Relaxed structures from a DFT study of Li on W's site at the top of the slip by 1/2[11-1] on (112) in W (Im-3m)

They can include metastable forms and reference structures, such as a clean host or a free molecule. Learned potentials proposed many of the starting structures, and made any amorphous part.

A guest at one site (LiW101), relaxed in r2SCAN with the slip held:
102
Lattice="0 -8.9631 0 8.2331 4.4815 0 0.6495 -2.2408 22.1807" pbc="T T T"
W 0.915 -6.722 0.553
W 3.659 -6.721 0.552
W 0.916 -2.241 0.552
W 3.659 -2.242 0.552
W 6.402 -2.24 0.551
W 6.404 2.241 0.552
W 1.829 -4.481 1.847
W 4.575 -4.482 1.849
W 7.317 -4.482 1.848
W 1.831 -0.001 1.848
W 4.573 0.001 1.849
W 7.32 0 1.848
W 2.744 -6.722 3.145
W 2.744 -2.241 3.144
W 5.489 -2.237 3.143
W 8.234 -2.241 3.14
W 5.488 2.238 3.143
W 8.233 2.24 3.14
W 0.912 -8.963 4.436
W 0.916 -4.481 4.443
W 3.66 -4.482 4.432
W 6.406 -4.481 4.441
W 3.656 0 4.438
W 6.405 0 4.436
W 1.83 -6.72 5.735
W 4.574 -6.722 5.733
W 1.829 -2.243 5.735
W 4.574 -2.241 5.733
W 7.318 -2.243 5.731
W 7.318 2.243 5.731
W 2.751 -4.481 7.02
W 5.473 -4.48 7.011
W 8.253 -4.482 7.031
W 2.738 0 7.023
W 5.485 -0.001 7.006
W 8.233 0 7.017
W 3.642 -6.753 8.334
W 0.924 -6.707 8.333
W 0.923 -2.255 8.333
W 3.638 -2.211 8.334
W 6.414 -2.244 8.303
W 6.414 2.243 8.302
Li 1.801 -8.96 9.512
W 1.87 -4.484 9.59
W 4.611 -4.481 9.608
W 7.293 -4.481 9.579
W 4.607 0 9.571
W 7.262 -0.001 9.598
W 1.555 -6.771 11.048
W 1.557 -2.195 11.046
W 4.291 -6.705 11.107
W 4.3 -2.257 11.107
W 7.072 -2.263 11.088
W 7.076 2.264 11.087
W 2.469 -8.964 12.355
W 2.478 -4.481 12.372
W 5.22 -4.482 12.395
W 7.97 -4.482 12.395
W 5.216 -0.001 12.358
W 7.988 0.001 12.363
W 0.651 -6.722 13.671
W 3.391 -6.725 13.679
W 6.139 -6.726 13.677
W 0.651 -2.241 13.672
W 3.392 -2.238 13.678
W 6.139 -2.237 13.679
W 4.308 0 14.948
W 1.564 -8.963 14.956
W 1.565 -4.481 14.953
W 4.31 -4.482 14.959
W 7.053 -4.481 14.967
W 7.053 0 14.951
W 2.479 -6.722 16.254
W 5.223 -6.722 16.255
W 2.479 -2.241 16.252
W 5.222 -2.241 16.254
W 7.968 -2.24 16.255
W 7.968 2.239 16.255
W 0.651 -8.963 17.549
W 3.394 -8.963 17.548
W 0.649 -4.481 17.547
W 3.392 -4.482 17.549
W 6.139 0 17.548
W 6.138 -4.482 17.552
W 1.563 -6.722 18.845
W 4.309 -6.723 18.845
W 7.054 -6.722 18.846
W 1.564 -2.241 18.845
W 4.309 -2.24 18.845
W 7.053 -2.241 18.845
W 2.479 -8.962 20.139
W 2.478 -4.481 20.14
W 5.223 -4.482 20.139
W 7.969 -4.482 20.141
W 5.224 0 20.139
W 7.968 0 20.14
W 0.649 -6.722 21.436
W 3.394 -6.722 21.436
W 6.138 -6.723 21.435
W 0.651 -2.241 21.437
W 3.393 -2.24 21.437
W 6.138 -2.241 21.438

A guest at one site (LiW101), relaxed in r2SCAN with the slip held:
102
Lattice="0 -8.9631 0 8.2331 4.4815 0 0.6495 -2.2408 22.1807" pbc="T T T"
W 0.917 -6.723 0.553
W 3.659 -6.722 0.551
W 0.914 -2.241 0.552
W 3.659 -2.24 0.552
W 6.402 -2.241 0.551
W 6.405 2.241 0.553
W 1.83 -4.481 1.847
W 4.573 -4.485 1.845
W 7.319 -4.482 1.845
W 1.829 0 1.847
W 4.573 0.003 1.846
W 7.318 0 1.845
W 2.74 -6.722 3.147
W 2.745 -2.241 3.139
W 5.495 -2.241 3.144
W 8.23 -2.241 3.136
W 5.488 2.241 3.142
W 8.234 2.241 3.146
W 0.913 -8.966 4.436
W 0.913 -4.478 4.435
W 3.662 -4.478 4.429
W 6.402 -4.479 4.432
W 3.663 -0.004 4.43
W 6.402 -0.003 4.433
W 1.828 -6.722 5.714
W 4.571 -6.722 5.729
W 1.833 -2.24 5.73
W 4.563 -2.241 5.727
W 7.307 2.241 5.73
W 7.341 -2.241 5.754
W 2.735 -4.507 7.01
W 5.493 -4.477 7.002
W 8.237 -4.484 7.019
W 2.735 0.026 7.01
W 5.494 -0.005 7.003
W 8.238 0.003 7.019
Li 0.934 -6.724 8.291
W 3.662 -6.721 8.305
W 0.914 -2.241 8.298
W 3.668 -2.242 8.304
W 6.388 -2.239 8.301
W 6.388 2.241 8.313
W 1.858 -8.98 9.599
W 1.858 -4.469 9.6
W 4.547 -4.471 9.598
W 7.318 -4.443 9.562
W 4.549 -0.006 9.597
W 7.313 -0.039 9.565
W 1.559 -6.724 11.037
W 4.307 -6.721 11.091
W 1.562 -2.241 11.102
W 4.308 -2.238 11.103
W 7.034 -2.24 11.115
W 7.082 2.239 11.072
W 2.475 -8.958 12.373
W 2.477 -4.487 12.37
W 5.225 -4.488 12.391
W 7.969 -4.482 12.38
W 5.225 0.007 12.391
W 7.97 0 12.382
W 0.651 -6.722 13.673
W 3.389 -6.723 13.669
W 6.143 -6.722 13.673
W 0.651 -2.242 13.682
W 3.392 -2.241 13.683
W 6.137 -2.24 13.688
W 1.564 -8.961 14.959
W 1.564 -4.484 14.961
W 4.309 -4.481 14.961
W 7.055 -4.483 14.963
W 4.308 0.001 14.96
W 7.053 0.001 14.964
W 2.479 -6.722 16.253
W 5.222 -6.722 16.254
W 2.48 -2.24 16.256
W 5.224 -2.242 16.257
W 7.969 -2.241 16.255
W 7.967 2.241 16.256
W 0.65 -8.963 17.551
W 3.394 -8.963 17.552
W 0.65 -4.482 17.551
W 3.394 -4.482 17.553
W 6.138 -4.482 17.552
W 6.138 0 17.552
W 1.564 -6.722 18.845
W 4.308 -6.722 18.846
W 7.053 -6.723 18.845
W 1.564 -2.241 18.845
W 4.309 -2.241 18.847
W 7.054 -2.24 18.847
W 2.478 -8.963 20.141
W 2.479 -4.482 20.141
W 5.223 -4.482 20.141
W 7.969 -4.482 20.142
W 5.224 0 20.144
W 7.968 0.001 20.142
W 0.649 -6.722 21.438
W 3.394 -6.721 21.436
W 6.139 -6.722 21.436
W 0.65 -2.241 21.436
W 3.394 -2.242 21.435
W 6.138 -2.24 21.436

A guest at one site (LiW101), relaxed in r2SCAN with the slip held:
102
Lattice="0 -8.9631 0 8.2331 4.4815 0 0.6495 -2.2408 22.1807" pbc="T T T"
W 0.915 -6.722 0.552
W 3.66 -6.722 0.554
W 0.916 -2.24 0.552
W 3.659 -2.241 0.555
W 6.403 -2.238 0.552
W 6.403 2.237 0.551
W 1.829 -4.482 1.849
W 4.575 -4.482 1.845
W 1.827 0 1.843
W 7.318 0 1.85
W 7.323 -4.481 1.851
W 4.571 0 1.853
W 2.743 -6.722 3.14
W 2.744 -2.242 3.14
W 5.493 -2.244 3.136
W 8.23 -2.244 3.135
W 5.493 2.244 3.136
W 8.23 2.244 3.135
W 0.911 -4.481 4.434
W 3.664 -4.482 4.429
W 6.389 -4.481 4.436
W 3.659 0 4.424
W 6.403 0 4.433
W 0.929 -8.964 4.46
W 1.833 -6.706 5.722
W 4.564 -6.749 5.737
W 1.833 -2.255 5.722
W 4.563 -2.215 5.736
W 7.326 -2.247 5.723
W 7.325 2.247 5.723
W 2.745 -4.482 7.003
W 5.493 -4.481 7.007
W 8.221 -4.481 7.001
Li 2.739 -0.001 6.983
W 5.508 0 7.003
W 8.227 0.001 7.012
W 0.926 -6.747 8.278
W 3.654 -6.724 8.31
W 0.926 -2.216 8.28
W 3.655 -2.239 8.308
W 6.397 -2.238 8.31
W 6.396 2.239 8.31
W 1.842 -8.961 9.569
W 1.836 -4.483 9.585
W 4.571 -4.481 9.589
W 7.328 -4.48 9.595
W 4.54 -0.002 9.55
W 7.326 -0.001 9.59
W 1.559 -6.736 11.083
W 4.316 -6.727 11.092
W 1.56 -2.228 11.084
W 4.319 -2.235 11.093
W 7.05 -2.241 11.104
W 7.049 2.243 11.101
W 2.474 -8.964 12.373
W 2.484 -4.482 12.37
W 5.224 -4.481 12.388
W 7.968 -4.482 12.392
W 5.22 0.001 12.376
W 7.971 0 12.38
W 0.65 -6.721 13.683
W 3.392 -6.722 13.677
W 6.138 -6.723 13.686
W 0.651 -2.242 13.682
W 3.394 -2.24 13.677
W 6.138 -2.24 13.686
W 1.565 -8.963 14.962
W 1.566 -4.481 14.96
W 4.309 -4.481 14.963
W 7.053 -4.482 14.964
W 4.307 0 14.962
W 7.052 0.001 14.96
W 2.479 -6.722 16.257
W 5.223 -6.722 16.257
W 2.478 -2.242 16.258
W 5.224 -2.24 16.258
W 7.968 -2.241 16.26
W 7.969 2.24 16.26
W 0.65 -8.963 17.553
W 3.394 -8.963 17.553
W 0.65 -4.482 17.551
W 3.394 -4.482 17.552
W 6.137 -4.482 17.554
W 6.138 0.001 17.553
W 1.565 -6.722 18.848
W 4.308 -6.723 18.849
W 7.053 -6.723 18.847
W 1.565 -2.241 18.849
W 4.308 -2.241 18.849
W 7.052 -2.24 18.849
W 2.479 -8.964 20.144
W 2.479 -4.481 20.143
W 5.223 -4.483 20.142
W 7.968 -4.481 20.143
W 5.223 0.001 20.142
W 7.968 0 20.143
W 0.651 -6.722 21.439
W 3.394 -6.722 21.439
W 6.138 -6.722 21.439
W 0.647 -2.241 21.439
W 3.396 -2.241 21.44
W 6.138 -2.241 21.44

A guest at one site (LiW101), relaxed in r2SCAN with the slip held:
102
Lattice="0 -8.9631 0 8.2331 4.4815 0 0.6495 -2.2408 22.1807" pbc="T T T"
Li 0.916 -6.722 0.549
W 3.671 -6.723 0.549
W 0.915 -2.241 0.548
W 3.672 -2.241 0.54
W 6.391 -2.241 0.548
W 6.39 2.241 0.556
W 1.828 -4.467 1.841
W 4.562 -4.484 1.843
W 7.332 -4.455 1.824
W 1.828 -0.015 1.841
W 4.563 0.003 1.843
W 7.331 -0.027 1.824
W 2.726 -6.723 3.102
W 2.746 -2.241 3.126
W 5.49 -2.241 3.127
W 8.237 -2.24 3.14
W 5.504 2.24 3.129
W 8.229 2.241 3.132
W 0.916 -8.965 4.421
W 0.915 -4.48 4.421
W 3.662 -4.485 4.426
W 6.4 -4.485 4.425
W 3.662 0.003 4.426
W 6.4 0.004 4.425
W 1.834 -6.723 5.721
W 4.568 -6.722 5.712
W 1.829 -2.241 5.713
W 4.575 -2.241 5.712
W 7.321 -2.241 5.707
W 7.317 2.241 5.718
W 2.744 -4.481 6.997
W 5.489 -4.477 6.999
W 8.233 -4.481 6.996
W 2.744 -0.001 6.997
W 5.489 -0.004 6.998
W 8.234 -0.001 6.996
W 0.915 -6.723 8.292
W 3.664 -6.722 8.296
W 0.913 -2.241 8.297
W 3.655 -2.241 8.297
W 6.404 -2.24 8.297
W 6.403 2.24 8.295
W 1.83 -8.961 9.586
W 1.829 -4.482 9.586
W 4.572 -4.48 9.587
W 7.319 -4.483 9.59
W 4.577 -0.003 9.589
W 7.316 0.001 9.586
W 1.561 -6.722 11.097
W 4.307 -6.72 11.096
W 1.566 -2.241 11.096
W 4.31 -2.242 11.095
W 7.051 -2.239 11.097
W 7.057 2.238 11.096
W 2.48 -8.963 12.387
W 2.478 -4.481 12.388
W 5.226 -4.482 12.386
W 7.968 -4.482 12.389
W 5.221 0 12.391
W 7.968 0.001 12.39
W 0.649 -6.723 13.688
W 3.394 -6.72 13.687
W 6.138 -6.723 13.688
W 0.65 -2.24 13.688
W 3.395 -2.243 13.687
W 6.137 -2.24 13.688
W 1.567 -8.963 14.971
W 1.563 -4.482 14.97
W 4.308 -4.482 14.971
W 7.051 -4.481 14.971
W 4.308 0 14.97
W 7.054 0 14.97
W 2.479 -6.722 16.267
W 5.223 -6.726 16.264
W 2.479 -2.241 16.267
W 5.223 -2.237 16.265
W 7.968 -2.241 16.265
W 7.969 2.241 16.265
W 0.646 -8.963 17.556
W 3.39 -8.963 17.567
W 0.65 -4.481 17.563
W 3.395 -4.482 17.558
W 6.143 -4.482 17.565
W 6.139 0 17.564
W 7.05 -6.719 18.849
W 7.05 -2.244 18.85
W 1.563 -6.72 18.854
W 4.312 -6.719 18.85
W 1.563 -2.244 18.854
W 4.313 -2.244 18.85
W 2.474 -8.963 20.136
W 2.484 -4.481 20.143
W 5.208 -4.481 20.148
W 5.222 0 20.148
W 7.985 -4.481 20.173
W 7.966 0 20.151
W 0.652 -6.709 21.436
W 6.15 -6.721 21.433
W 0.652 -2.254 21.435
W 6.149 -2.243 21.432
W 3.381 -6.749 21.452
W 3.38 -2.214 21.452

A guest at one site (LiW101), relaxed in r2SCAN with the slip held:
102
Lattice="0 -8.9631 0 8.2331 4.4815 0 0.6495 -2.2408 22.1807" pbc="T T T"
W 0.914 -6.737 0.547
W 3.648 -6.72 0.55
W 0.912 -2.227 0.548
W 3.647 -2.243 0.55
W 6.417 -2.213 0.531
W 6.417 2.214 0.531
W 1.812 -4.482 1.809
W 4.59 -4.481 1.835
W 7.314 -4.481 1.838
W 1.831 0 1.832
W 4.575 0 1.834
W 7.322 0 1.846
W 2.747 -6.719 3.133
W 2.747 -2.244 3.133
W 5.485 -2.245 3.132
W 8.234 -2.243 3.128
W 5.485 2.244 3.131
W 8.234 2.244 3.128
W 0.915 -8.963 4.419
W 0.917 -4.482 4.426
W 3.653 -4.481 4.417
W 6.403 -4.481 4.423
W 3.659 0 4.418
W 6.408 0 4.414
W 1.829 -6.722 5.718
W 4.575 -6.726 5.718
W 1.829 -2.241 5.718
W 4.575 -2.237 5.718
W 7.318 -2.241 5.717
W 7.318 2.241 5.716
W 2.747 -4.482 6.997
W 5.489 -4.481 6.997
W 8.234 -4.481 6.998
W 2.743 0 6.998
W 5.489 0 6.997
W 8.23 0 6.996
W 0.915 -6.723 8.298
W 3.66 -6.722 8.3
W 0.916 -2.241 8.298
W 3.657 -2.241 8.299
W 6.404 -2.243 8.301
W 6.403 2.243 8.301
W 1.831 -8.962 9.589
W 1.829 -4.482 9.588
W 4.568 -4.48 9.589
W 7.319 -4.482 9.589
W 4.576 -0.001 9.586
W 7.321 0 9.588
W 1.562 -6.722 11.101
W 4.306 -6.721 11.102
W 1.564 -2.241 11.099
W 4.314 -2.242 11.099
W 7.054 -2.24 11.1
W 7.051 2.24 11.1
W 2.479 -8.966 12.388
W 2.479 -4.48 12.387
W 5.225 -4.481 12.389
W 7.967 -4.481 12.39
W 5.223 0 12.389
W 7.968 0.001 12.39
W 0.652 -6.723 13.692
W 3.393 -6.722 13.691
W 6.139 -6.722 13.69
W 0.649 -2.241 13.69
W 3.393 -2.241 13.691
W 6.136 -2.24 13.692
W 1.564 -8.963 14.972
W 1.564 -4.482 14.972
W 4.308 -4.485 14.97
W 7.054 -4.481 14.97
W 4.308 0.004 14.97
W 7.054 0 14.971
W 2.475 -6.722 16.274
W 5.223 -6.722 16.27
W 2.48 -2.241 16.265
W 5.229 -2.241 16.271
W 7.965 -2.241 16.262
W 7.968 2.241 16.269
W 0.648 -8.966 17.56
W 3.398 -8.967 17.557
W 0.649 -4.479 17.56
W 3.397 -4.477 17.557
W 6.135 -4.478 17.555
W 6.135 -0.004 17.556
W 1.561 -6.722 18.842
W 4.308 -6.723 18.854
W 7.052 -6.722 18.857
W 1.569 -2.241 18.85
W 4.292 -2.241 18.854
W 7.071 -2.24 18.879
W 5.235 -4.479 20.139
W 7.971 -4.495 20.14
W 5.235 -0.003 20.139
W 7.969 0.014 20.141
W 2.465 -8.936 20.157
W 2.466 -4.509 20.157
Li 0.649 -6.722 21.434
W 3.406 -6.722 21.434
W 6.124 -6.722 21.443
W 0.649 -2.241 21.434
W 3.408 -2.241 21.426
W 6.126 -2.241 21.435
